Relaxed surfaces of CaNi2Hg (Pmma)

Miller indices refer to the conventional cell with roughly a = 5.0 Å, b = 4.0 Å, c = 7.2 Å. A slab's termination, or an adsorbate's site, needn't be the most stable one. Unless it was free, the lattice is the bulk crystal's, which may come from another functional.

A (100) slab (8 Ca, 8 Hg and 16 Ni atoms), relaxed in RPBE:
32
Lattice="7.3639 0 0 0 8.1816 0 0 0 25.1037" pbc="T T F"
Ni -0.001 2.045 7.798
Hg 4.815 2.045 8.587
Hg 4.994 6.136 8.585
Ca 2.127 0.064 8.656
Ca 2.127 4.026 8.656
Ni 6.753 0.025 8.968
Ni 6.753 4.066 8.968
Ni 7.35 6.136 10.025
Ni 0.025 2.045 10.133
Hg 2.473 6.136 11.193
Ca 5.162 0.014 11.293
Hg 2.5 2.045 11.299
Ni 0.58 4.103 11.29
Ca 5.162 4.077 11.293
Ni 0.58 8.169 11.29
Ni 7.359 6.136 12.525
Ni 0.005 2.045 12.578
Ni 6.784 0.012 13.814
Ca 2.202 4.105 13.81
Ni 6.784 4.079 13.814
Hg 4.864 6.136 13.805
Ca 2.202 8.168 13.81
Hg 4.891 2.045 13.911
Ni 7.338 6.136 14.971
Ni 0.014 2.045 15.079
Ni 0.611 4.116 16.135
Ni 0.611 8.157 16.135
Ca 5.237 4.155 16.448
Ca 5.237 8.117 16.448
Hg 2.37 2.045 16.518
Hg 2.549 6.136 16.517
Ni 0.001 6.136 17.305

A (100) slab with CO added as an adsorbate (1 C, 8 Ca, 8 Hg, 16 Ni and 1 O atoms), relaxed in RPBE with the first 23 atoms held:
34
Lattice="7.3639 0 0 0 8.1816 0 0 0 25.1037" pbc="T T F"
Ni -0.001 2.045 6.548
Hg 4.815 2.045 7.337
Hg 4.994 6.136 7.335
Ca 2.127 0.064 7.406
Ca 2.127 4.026 7.406
Ni 6.753 0.025 7.718
Ni 6.753 4.066 7.718
Ni 7.35 6.136 8.775
Ni 0.025 2.045 8.883
Hg 2.473 6.136 9.943
Ca 5.162 0.014 10.043
Hg 2.5 2.045 10.049
Ni 0.58 4.103 10.04
Ca 5.162 4.077 10.043
Ni 0.58 8.169 10.04
Ni 0.005 2.045 11.328
Ni 7.359 6.136 11.275
Ni 6.784 0.012 12.564
Ca 2.202 4.105 12.56
Ni 6.784 4.079 12.564
Hg 4.864 6.136 12.555
Ca 2.202 8.168 12.56
Hg 4.891 2.045 12.661
Ni 7.356 6.136 13.732
Ni 7.353 2.045 13.819
Ni 0.615 4.118 14.838
Ni 0.615 8.155 14.838
Hg 2.359 2.045 15.25
Ca 5.224 4.169 15.234
Hg 2.447 6.136 15.249
Ca 5.224 8.104 15.234
Ni 7.157 6.136 16.121
C 6.408 6.136 17.683
O 5.896 6.136 18.739

A (100) slab with CO added as an adsorbate (1 C, 8 Ca, 8 Hg, 16 Ni and 1 O atoms), relaxed in RPBE with the first 23 atoms held:
34
Lattice="7.3639 0 0 0 8.1816 0 0 0 25.1037" pbc="T T F"
Ni -0.001 2.045 6.548
Hg 4.815 2.045 7.337
Hg 4.994 6.136 7.335
Ca 2.127 0.064 7.406
Ca 2.127 4.026 7.406
Ni 6.753 0.025 7.718
Ni 6.753 4.066 7.718
Ni 7.35 6.136 8.775
Ni 0.025 2.045 8.883
Hg 2.473 6.136 9.943
Ca 5.162 0.014 10.043
Hg 2.5 2.045 10.049
Ni 0.58 4.103 10.04
Ca 5.162 4.077 10.043
Ni 0.58 8.169 10.04
Ni 0.005 2.045 11.328
Ni 7.359 6.136 11.275
Ni 6.784 0.012 12.564
Ca 2.202 4.105 12.56
Ni 6.784 4.079 12.564
Hg 4.864 6.136 12.555
Ca 2.202 8.168 12.56
Hg 4.891 2.045 12.661
Ni 7.357 6.139 13.716
Ni 0.027 2.046 13.798
Ni 0.609 4.118 14.853
Ni 0.48 0.058 15.035
Ca 5.059 0.002 15.205
Hg 2.361 2.069 15.234
Ca 5.293 4.123 15.221
Hg 2.624 6.015 15.184
Ni 0.173 6.135 16.121
C 7.124 7.789 16.737
O 6.344 0.236 17.434
